Relaxed structures from a DFT study of these cases:
- MoO2Cl2 adsorbed on a full inhibitor layer of butyltrihydroxysilane (bound by Si(nBu)(OH)3 → SiC4H11O3* + ½ H2; 5.6 per nm²) on bare TiN(100)
- the reaction [C4H10O3Si]H* + MoO2Cl2 → [C4H10O3Si]MoOCl2(OH)* at a full inhibitor layer of butyltrihydroxysilane (bound by Si(nBu)(OH)3 → SiC4H11O3* + ½ H2; 5.6 per nm²) on bare TiN(100)
- the reaction MoO2Cl2 → MoO2Cl* + Cl* at a full inhibitor layer of butyltrihydroxysilane (bound by Si(nBu)(OH)3 → SiC4H11O3* + ½ H2; 5.6 per nm²) on bare TiN(100)
- MoO2Cl2 adsorbed on a full inhibitor layer of butyltrihydroxysilane (bound by Si(nBu)(OH)3 → SiC4H11O3* + ½ H2; 5.6 per nm²), less one molecule per cell, on bare TiN(100)
- the reaction [C4H10O3Si]H* + MoO2Cl2 → [C4H10O3Si]MoOCl2(OH)* at a full inhibitor layer of butyltrihydroxysilane (bound by Si(nBu)(OH)3 → SiC4H11O3* + ½ H2; 5.6 per nm²), less one molecule per cell, on bare TiN(100)
- the reaction MoO2Cl2 → MoO2Cl2* (between the inhibitors) at a full inhibitor layer of butyltrihydroxysilane (bound by Si(nBu)(OH)3 → SiC4H11O3* + ½ H2; 5.6 per nm²), less one molecule per cell, on bare TiN(100)
- the reaction MoO2Cl2 → MoO2Cl* + Cl* at a full inhibitor layer of butyltrihydroxysilane (bound by Si(nBu)(OH)3 → SiC4H11O3* + ½ H2; 5.6 per nm²), less one molecule per cell, on bare TiN(100)

They can include metastable forms and reference structures, such as a clean host or a free molecule. Learned potentials proposed many of the starting structures, and made any amorphous part.

A slab (C40H110N80O30Si10Ti80), relaxed in r2SCAN+rVV10 with the first 80 atoms held:
350
Lattice="13.3585 0 0 0 13.3585 0 0 0 30" pbc="T T F"
N 0 0 6
N 6.679 0 6
Ti 4.676 0.668 6
Ti 11.355 0.668 6
N 2.672 1.336 6
N 9.351 1.336 6
Ti 0.668 2.004 6
Ti 7.347 2.004 6
N 5.343 2.672 6
N 12.023 2.672 6
Ti 3.34 3.34 6
Ti 10.019 3.34 6
N 1.336 4.008 6
N 8.015 4.008 6
Ti 6.011 4.676 6
Ti 12.691 4.676 6
N 4.008 5.343 6
N 10.687 5.343 6
Ti 2.004 6.011 6
Ti 8.683 6.011 6
N 0 6.679 6
N 6.679 6.679 6
Ti 4.676 7.347 6
Ti 11.355 7.347 6
N 2.672 8.015 6
N 9.351 8.015 6
Ti 0.668 8.683 6
Ti 7.347 8.683 6
N 5.343 9.351 6
N 12.023 9.351 6
Ti 3.34 10.019 6
Ti 10.019 10.019 6
N 1.336 10.687 6
N 8.015 10.687 6
Ti 6.011 11.355 6
Ti 12.691 11.355 6
N 4.008 12.023 6
N 10.687 12.023 6
Ti 2.004 12.691 6
Ti 8.683 12.691 6
Ti 0 0 8.112
Ti 6.679 0 8.112
N 4.676 0.668 8.112
N 11.355 0.668 8.112
Ti 2.672 1.336 8.112
Ti 9.351 1.336 8.112
N 0.668 2.004 8.112
N 7.347 2.004 8.112
Ti 5.343 2.672 8.112
Ti 12.023 2.672 8.112
N 3.34 3.34 8.112
N 10.019 3.34 8.112
Ti 1.336 4.008 8.112
Ti 8.015 4.008 8.112
N 6.011 4.676 8.112
N 12.691 4.676 8.112
Ti 4.008 5.343 8.112
Ti 10.687 5.343 8.112
N 2.004 6.011 8.112
N 8.683 6.011 8.112
Ti 0 6.679 8.112
Ti 6.679 6.679 8.112
N 4.676 7.347 8.112
N 11.355 7.347 8.112
Ti 2.672 8.015 8.112
Ti 9.351 8.015 8.112
N 0.668 8.683 8.112
N 7.347 8.683 8.112
Ti 5.343 9.351 8.112
Ti 12.023 9.351 8.112
N 3.34 10.019 8.112
N 10.019 10.019 8.112
Ti 1.336 10.687 8.112
Ti 8.015 10.687 8.112
N 6.011 11.355 8.112
N 12.691 11.355 8.112
Ti 4.008 12.023 8.112
Ti 10.687 12.023 8.112
N 2.004 12.691 8.112
N 8.683 12.691 8.112
N 0.002 0.001 10.241
Ti 4.678 0.672 10.237
Ti 11.356 0.667 10.22
N 9.353 1.337 10.245
Ti 0.668 2.006 10.235
Ti 7.349 2.002 10.222
N 5.347 2.673 10.247
Ti 3.344 3.337 10.22
Ti 10.018 3.34 10.238
N 1.338 4.008 10.242
Ti 6.012 4.677 10.238
Ti 12.691 4.67 10.217
N 10.688 5.343 10.241
Ti 2.003 6.012 10.233
Ti 8.684 6.009 10.218
N 6.681 6.68 10.242
Ti 4.678 7.345 10.216
Ti 11.351 7.35 10.234
N 2.673 8.016 10.237
Ti 0.668 8.682 10.215
Ti 7.347 8.687 10.234
N 12.023 9.352 10.242
Ti 3.34 10.023 10.232
Ti 10.02 10.019 10.219
N 8.016 10.689 10.244
Ti 6.014 11.356 10.219
Ti 12.688 11.358 10.234
N 4.011 12.025 10.242
Ti 2.007 12.691 10.218
Ti 8.682 12.694 10.237
N 6.68 0.001 10.267
N 2.673 1.336 10.264
N 12.022 2.67 10.264
N 8.015 4.007 10.265
N 4.008 5.343 10.262
N 13.356 6.678 10.26
N 9.349 8.016 10.263
N 5.343 9.352 10.262
N 1.335 10.688 10.26
N 10.685 12.023 10.264
Ti 0.001 0.003 12.318
N 4.673 0.681 12.325
N 11.363 0.655 12.279
Ti 9.355 1.337 12.327
N 0.665 2.013 12.323
N 7.356 1.993 12.284
Ti 5.347 2.676 12.332
N 3.349 3.328 12.279
N 10.015 3.348 12.33
Ti 1.339 4.007 12.322
N 6.007 4.688 12.33
N 12.696 4.66 12.275
Ti 10.682 5.343 12.32
N 1.995 6.022 12.322
N 8.689 6.001 12.278
Ti 6.682 6.683 12.323
N 4.682 7.337 12.271
N 11.343 7.358 12.321
Ti 2.667 8.018 12.312
N 0.673 8.671 12.271
N 7.339 8.697 12.32
Ti 12.024 9.353 12.321
N 3.333 10.033 12.319
N 10.025 10.009 12.279
Ti 8.013 10.691 12.324
N 6.019 11.346 12.28
N 12.681 11.366 12.322
Ti 4.012 12.028 12.324
N 2.013 12.68 12.275
N 8.675 12.702 12.326
Ti 6.684 0.006 12.434
Ti 2.679 1.337 12.424
Ti 12.03 2.674 12.426
Ti 8.018 4.008 12.426
Ti 4.012 5.349 12.416
Ti 13.356 6.678 12.404
Ti 9.354 8.021 12.42
Ti 5.346 9.353 12.418
Ti 1.339 10.691 12.41
Ti 10.688 12.022 12.425
O 0.183 0.062 14.407
O 2.55 1.247 14.394
O 9.545 1.377 14.43
O 11.909 2.579 14.395
O 5.527 2.743 14.442
O 7.889 3.919 14.399
O 1.524 4.055 14.413
O 3.869 5.276 14.384
O 10.831 5.404 14.41
O 13.185 6.586 14.372
O 6.857 6.764 14.403
O 9.201 7.964 14.393
O 2.83 8.086 14.376
O 5.199 9.267 14.387
O 12.207 9.402 14.411
O 1.187 10.618 14.374
O 8.174 10.757 14.422
O 10.527 11.943 14.394
O 4.194 12.107 14.406
O 6.541 13.302 14.409
H 10.455 4.62 14.949
H 6.459 5.989 14.949
H 2.41 7.317 14.915
H 3.788 11.329 14.935
H 13.132 12.654 14.939
H 9.131 0.628 14.977
H 5.127 1.985 14.992
H 1.149 3.28 14.961
H 11.802 8.635 14.953
H 7.761 10 14.965
H 9.035 3.69 15.233
H 5.013 5.088 15.216
H 0.951 6.391 15.159
H 10.34 7.742 15.222
H 2.326 10.415 15.189
H 11.675 11.719 15.221
Si 1.304 0.849 15.34
H 3.689 1.063 15.279
Si 10.663 2.188 15.348
H 13.069 2.373 15.258
Si 2.609 4.905 15.328
Si 11.94 6.21 15.334
Si 7.947 7.579 15.342
Si 3.932 8.886 15.314
H 6.32 9.076 15.261
Si 13.307 10.219 15.336
H 7.677 13.075 15.28
Si 6.633 3.569 15.358
Si 9.284 11.557 15.356
Si 5.291 12.909 15.357
O 1.825 6.291 15.716
O 3.194 10.289 15.736
O 4.541 0.936 15.835
O 0.572 2.248 15.804
O 9.902 3.576 15.782
O 5.886 4.976 15.759
O 11.206 7.609 15.773
O 7.18 8.954 15.812
O 12.538 11.601 15.774
O 8.53 12.937 15.834
H 0.895 8.327 16.543
H 11.547 0.276 16.578
H 12.804 4.297 16.58
H 8.767 5.657 16.624
H 10.171 9.632 16.569
H 5.085 7.2 16.702
H 6.421 11.168 16.692
H 2.506 12.502 16.656
H 7.374 1.68 16.76
H 3.346 3.031 16.753
C 4.254 7.895 16.847
C 0.525 9.314 16.848
C 11.212 1.28 16.868
C 7.152 2.739 16.935
C 3.134 4.095 16.906
C 12.463 5.301 16.857
C 8.471 6.683 16.872
C 9.837 10.634 16.861
C 5.636 11.906 16.875
C 1.687 13.201 16.851
H 3.362 7.269 16.955
H 4.719 11.321 17.011
H 0.8 12.578 17.012
H 4.108 4.546 17.12
H 12.127 1.793 17.19
H 8.123 3.189 17.174
H 0.012 5.817 17.19
H 9.402 7.174 17.176
H 1.419 9.858 17.175
H 10.753 11.145 17.18
H 9.358 0.651 17.807
H 10.578 4.705 17.754
H 12.036 8.645 17.775
H 7.995 9.992 17.809
H 6.627 6.102 17.854
H 5.33 2.32 18.034
C 11.496 5.222 18.043
H 2.877 1.185 18.076
C 10.275 1.185 18.073
H 1.349 3.683 18.069
C 2.247 4.304 18.138
C 7.524 6.687 18.076
C 12.955 9.165 18.055
C 8.903 10.543 18.07
C 1.949 0.606 18.152
C 6.247 2.902 18.162
H 1.9 5.343 18.17
C 4.421 8.673 18.154
H 5.41 9.14 18.192
H 3.696 9.494 18.193
C 5.897 12.649 18.191
H 6.893 13.104 18.173
H 5.182 0.114 18.304
H 1.145 1.331 18.324
H 5.932 3.947 18.254
H 11.2 6.234 18.342
H 7.186 7.71 18.279
H 9.967 2.19 18.385
H 12.651 10.156 18.412
H 8.585 11.55 18.364
H 0.599 7.426 18.81
H 12.466 3.517 18.916
H 9.936 8.871 18.924
H 11.313 12.859 18.908
H 8.584 5.12 19.076
C 10.949 0.479 19.247
C 12.123 4.51 19.236
C 0.28 8.406 19.189
C 9.586 9.859 19.25
H 2.886 12.341 19.197
H 7.345 1.473 19.339
C 8.204 6.118 19.316
H 4.929 6.951 19.331
H 3.22 7.332 19.316
H 6.494 10.897 19.274
C 2.038 13.02 19.345
H 3.368 2.976 19.4
C 2.996 4.005 19.43
C 4.218 7.783 19.374
H 4.788 11.235 19.355
C 5.773 11.71 19.388
H 1.142 12.387 19.36
H 11.841 1.046 19.543
C 6.946 2.485 19.454
H 3.886 4.644 19.471
H 13.022 5.053 19.543
H 9.087 6.724 19.549
H 1.2 8.933 19.471
H 10.489 10.421 19.516
H 7.818 3.132 19.61
H 10.296 3.781 20.157
H 11.834 7.683 20.151
H 7.795 9.137 20.234
H 9.151 13.058 20.165
H 6.405 5.453 20.316
C 10.023 0.3 20.441
C 11.183 4.362 20.425
C 12.752 8.217 20.412
H 5.17 1.897 20.538
C 7.297 6.043 20.533
C 8.697 9.707 20.474
C 2.174 0.388 20.675
H 3.051 1.04 20.683
C 6.041 2.54 20.675
H 1.281 3.569 20.686
C 2.162 4.215 20.684
C 4.37 8.528 20.692
C 5.958 12.376 20.741
H 9.656 1.265 20.803
H 1.813 5.249 20.753
H 10.841 5.336 20.782
H 6.965 7.036 20.845
H 5.361 8.982 20.777
H 12.461 9.179 20.841
H 3.636 9.336 20.772
H 6.914 12.902 20.807
H 1.301 1.018 20.864
H 5.672 3.55 20.858
H 8.381 10.679 20.859
H 5.169 13.105 20.93
H 13.259 7.643 21.191
H 11.673 3.854 21.258
H 9.215 9.181 21.28
H 10.522 13.156 21.272
H 7.804 5.577 21.381
H 4.231 7.865 21.547
H 5.926 11.64 21.548
H 2.271 13.049 21.509
H 6.561 2.205 21.575
H 2.738 3.996 21.586

A slab (C40Cl2H110MoN80O32Si10Ti80), relaxed in r2SCAN+rVV10 with the first 80 atoms held:
355
Lattice="13.3585 0 0 0 13.3585 0 0 0 32.5" pbc="T T F"
N 0 0 6
N 6.679 0 6
Ti 4.676 0.668 6
Ti 11.355 0.668 6
N 2.672 1.336 6
N 9.351 1.336 6
Ti 0.668 2.004 6
Ti 7.347 2.004 6
N 5.343 2.672 6
N 12.023 2.672 6
Ti 3.34 3.34 6
Ti 10.019 3.34 6
N 1.336 4.008 6
N 8.015 4.008 6
Ti 6.011 4.676 6
Ti 12.691 4.676 6
N 4.008 5.343 6
N 10.687 5.343 6
Ti 2.004 6.011 6
Ti 8.683 6.011 6
N 0 6.679 6
N 6.679 6.679 6
Ti 4.676 7.347 6
Ti 11.355 7.347 6
N 2.672 8.015 6
N 9.351 8.015 6
Ti 0.668 8.683 6
Ti 7.347 8.683 6
N 5.343 9.351 6
N 12.023 9.351 6
Ti 3.34 10.019 6
Ti 10.019 10.019 6
N 1.336 10.687 6
N 8.015 10.687 6
Ti 6.011 11.355 6
Ti 12.691 11.355 6
N 4.008 12.023 6
N 10.687 12.023 6
Ti 2.004 12.691 6
Ti 8.683 12.691 6
Ti 0 0 8.112
Ti 6.679 0 8.112
N 4.676 0.668 8.112
N 11.355 0.668 8.112
Ti 2.672 1.336 8.112
Ti 9.351 1.336 8.112
N 0.668 2.004 8.112
N 7.347 2.004 8.112
Ti 5.343 2.672 8.112
Ti 12.023 2.672 8.112
N 3.34 3.34 8.112
N 10.019 3.34 8.112
Ti 1.336 4.008 8.112
Ti 8.015 4.008 8.112
N 6.011 4.676 8.112
N 12.691 4.676 8.112
Ti 4.008 5.343 8.112
Ti 10.687 5.343 8.112
N 2.004 6.011 8.112
N 8.683 6.011 8.112
Ti 0 6.679 8.112
Ti 6.679 6.679 8.112
N 4.676 7.347 8.112
N 11.355 7.347 8.112
Ti 2.672 8.015 8.112
Ti 9.351 8.015 8.112
N 0.668 8.683 8.112
N 7.347 8.683 8.112
Ti 5.343 9.351 8.112
Ti 12.023 9.351 8.112
N 3.34 10.019 8.112
N 10.019 10.019 8.112
Ti 1.336 10.687 8.112
Ti 8.015 10.687 8.112
N 6.011 11.355 8.112
N 12.691 11.355 8.112
Ti 4.008 12.023 8.112
Ti 10.687 12.023 8.112
N 2.004 12.691 8.112
N 8.683 12.691 8.112
Ti 4.677 0.671 10.233
Ti 11.36 0.662 10.228
Ti 0.665 2.005 10.243
Ti 7.353 1.997 10.218
N 5.346 2.671 10.24
Ti 3.337 3.335 10.215
Ti 10.024 3.334 10.237
N 1.337 4.007 10.248
Ti 6.008 4.676 10.225
Ti 12.691 4.664 10.219
N 10.69 5.343 10.237
Ti 1.998 6.015 10.235
Ti 8.686 6.004 10.208
N 6.679 6.681 10.232
Ti 4.67 7.351 10.21
Ti 11.358 7.355 10.233
N 2.668 8.019 10.244
Ti 0.667 8.697 10.226
Ti 7.346 8.688 10.222
Ti 3.327 10.028 10.238
Ti 10.033 10.027 10.218
N 8.02 10.689 10.236
Ti 6.013 11.359 10.215
Ti 12.695 11.357 10.236
N 4.009 12.025 10.243
Ti 2.002 12.683 10.23
Ti 8.693 12.696 10.23
N 0.004 0.001 10.254
N 6.684 0 10.264
N 2.67 1.332 10.265
N 9.357 1.336 10.252
N 12.024 2.666 10.272
N 8.016 4.003 10.258
N 4.003 5.344 10.256
N 13.357 6.682 10.26
N 9.352 8.017 10.255
N 5.339 9.355 10.258
N 12.026 9.354 10.261
N 1.333 10.69 10.277
N 10.692 12.025 10.263
N 4.682 0.68 12.319
N 11.366 0.654 12.292
Ti 9.362 1.338 12.341
N 0.66 2.01 12.34
N 7.358 1.988 12.274
Ti 5.343 2.673 12.321
N 3.346 3.327 12.269
N 10.013 3.345 12.333
Ti 1.336 4.004 12.334
N 6.001 4.689 12.305
N 12.697 4.653 12.271
Ti 10.68 5.334 12.315
N 1.993 6.024 12.319
N 8.685 5.994 12.253
Ti 6.669 6.68 12.305
N 4.678 7.341 12.263
N 11.345 7.366 12.316
Ti 2.668 8.026 12.329
N 0.667 8.684 12.302
N 7.334 8.699 12.301
N 3.318 10.041 12.322
N 10.03 10.011 12.27
Ti 8.019 10.693 12.31
N 6.027 11.346 12.264
N 12.689 11.369 12.312
Ti 4.01 12.029 12.323
N 2.01 12.674 12.295
N 8.69 12.701 12.306
Ti 0.006 13.356 12.336
Ti 6.702 0.006 12.448
Ti 2.68 1.343 12.437
Ti 8.011 4.01 12.408
Ti 4.007 5.35 12.405
Ti 13.356 6.685 12.402
Ti 9.356 8.012 12.398
Ti 5.352 9.355 12.411
Ti 12.025 9.373 12.369
Ti 12.029 2.669 12.476
Ti 1.32 10.688 12.531
Ti 10.704 12.029 12.512
O 13.204 6.563 14.335
O 9.182 7.889 14.323
O 2.554 1.256 14.359
O 11.885 2.564 14.426
O 5.498 2.751 14.392
O 7.841 3.92 14.363
O 1.543 4.044 14.447
O 3.866 5.279 14.352
O 10.843 5.397 14.354
O 6.814 6.737 14.354
O 2.84 8.116 14.393
O 5.179 9.305 14.35
O 8.207 10.753 14.357
O 10.604 11.929 14.373
O 4.246 12.094 14.383
O 6.647 13.261 14.392
O 9.544 1.366 14.482
O 12.129 9.585 14.516
O 1.087 10.648 14.47
O 0.195 13.352 14.514
H 5.158 1.937 14.935
H 10.415 4.63 14.921
H 6.418 5.96 14.915
H 2.42 7.34 14.947
H 7.785 9.974 14.884
H 3.8 11.345 14.932
H 9.226 0.565 15.004
H 1.164 3.274 14.997
H 11.742 8.772 14.985
H 8.966 3.744 15.144
H 0.978 6.401 15.12
H 10.347 7.677 15.134
H 6.322 9.063 15.146
H 13.064 12.709 15.077
H 4.988 5.088 15.178
H 3.774 1.015 15.268
H 13.082 2.313 15.311
Si 6.589 3.563 15.331
Si 2.625 4.933 15.334
Si 11.947 6.193 15.287
Si 7.926 7.531 15.281
Si 3.932 8.934 15.323
H 2.296 10.463 15.265
Si 9.391 11.424 15.315
Si 5.386 12.86 15.318
Si 1.368 0.829 15.379
Si 10.619 2.252 15.4
H 7.833 12.959 15.42
Si 13.294 10.208 15.564
O 4.66 0.921 15.746
O 9.843 3.665 15.698
O 5.861 4.978 15.724
O 1.849 6.326 15.681
O 11.199 7.585 15.691
O 7.2 8.944 15.674
O 3.188 10.334 15.746
O 0.588 2.207 15.831
O 8.691 12.801 15.91
H 0.532 7.93 16.247
H 9.657 9.227 16.159
H 12.727 4.241 16.524
H 8.648 5.559 16.499
H 6.331 10.958 16.523
O 12.882 11.486 16.503
H 2.993 12.791 16.497
H 4.878 7.064 16.583
C 9.759 10.19 16.65
H 7.323 1.674 16.736
C 12.451 5.266 16.797
C 8.432 6.594 16.785
C 4.522 8.068 16.84
C 0.417 8.877 16.76
C 5.714 11.817 16.805
C 2.122 13.352 16.83
H 11.451 0.544 16.931
C 7.067 2.727 16.905
H 3.678 3.314 16.853
H 10.814 10.235 16.908
C 3.201 4.29 16.957
H 4.729 11.396 17.044
C 11.093 1.569 17.052
H 0.035 5.726 17.106
H 9.407 7.004 17.067
H 5.43 8.621 17.111
H 1.417 9.145 17.108
H 8.018 3.201 17.172
H 4.027 4.972 17.198
H 1.471 12.573 17.197
H 11.998 2.126 17.325
H 10.726 12.157 17.401
H 3.153 1.736 17.513
H 10.577 4.734 17.748
H 11.944 8.202 17.702
H 7.913 9.828 17.707
H 6.572 6.136 17.794
C 2.52 0.967 17.949
H 5.223 2.266 17.949
H 2.784 7.352 17.922
C 8.915 10.196 17.936
H 9.237 1.008 18.033
H 1.403 3.616 17.977
C 11.5 5.26 17.999
C 7.526 6.618 18.018
C 12.882 8.675 17.988
H 7.323 12.666 17.989
C 6.122 2.867 18.111
C 2.222 4.323 18.133
C 3.624 8.035 18.078
C 6.255 12.457 18.086
C 10.082 1.68 18.216
H 9.673 2.695 18.223
H 5.787 3.905 18.2
H 1.767 5.316 18.186
H 11.21 6.286 18.244
H 3.193 9.026 18.241
H 5.767 0.059 18.252
H 1.63 1.478 18.312
H 7.292 7.652 18.291
H 8.803 11.21 18.32
O 10.986 12.002 18.316
H 12.558 9.632 18.425
Mo 12.876 11.949 18.542
O 13.26 0.204 18.626
H 0.425 6.887 18.73
H 9.679 8.316 18.651
H 8.453 4.898 18.885
H 3.453 12.631 18.897
H 12.463 3.604 18.959
C 9.546 9.337 19.025
Cl 1.579 10.886 19
C 3.274 0.322 19.125
C 0.193 7.888 19.104
H 6.507 10.593 19.118
H 4.258 0.785 19.2
C 12.139 4.616 19.223
C 8.185 5.914 19.197
H 4.834 6.639 19.174
H 10.545 9.721 19.234
H 7.186 1.43 19.297
C 4.398 7.631 19.327
H 1.148 8.352 19.342
C 6.008 11.551 19.29
C 6.808 2.45 19.406
H 3.404 3.063 19.411
H 9.133 6.408 19.429
H 5.247 8.314 19.448
H 4.938 11.323 19.353
H 7.695 3.075 19.534
C 2.915 4.039 19.46
H 13.052 5.156 19.476
H 11.075 0.375 19.589
C 10.673 1.378 19.596
H 3.721 4.77 19.598
H 11.514 2.045 19.789
H 11.689 7.474 20.142
H 10.284 4.072 20.197
H 6.366 5.372 20.239
H 7.732 8.98 20.178
C 8.76 9.32 20.326
C 11.224 4.57 20.435
C 7.321 5.857 20.446
C 12.704 7.809 20.365
C 2.602 0.429 20.487
H 2.714 6.947 20.509
H 1.611 13.337 20.493
H 8.876 0.719 20.612
H 5.105 1.86 20.637
H 1.171 3.353 20.556
C 3.555 7.638 20.592
C 6.482 12.15 20.604
H 7.551 12.374 20.569
C 5.956 2.541 20.664
C 1.978 4.082 20.658
Cl 12.308 11.485 20.743
C 9.685 1.439 20.752
H 2.496 1.471 20.795
H 5.559 3.546 20.813
H 1.519 5.068 20.768
H 10.984 5.573 20.792
H 7.106 6.858 20.826
H 3.146 8.632 20.787
H 12.63 8.79 20.836
H 8.721 10.319 20.763
H 5.954 13.08 20.825
H 9.231 2.422 20.886
H 13.132 7.117 21.093
H 9.227 8.658 21.059
H 7.813 5.294 21.243
H 3.199 13.277 21.247
H 11.686 4.025 21.262
H 6.316 11.465 21.437
H 6.551 2.287 21.544
H 4.144 7.339 21.462
H 2.513 3.863 21.585
H 10.193 1.18 21.683
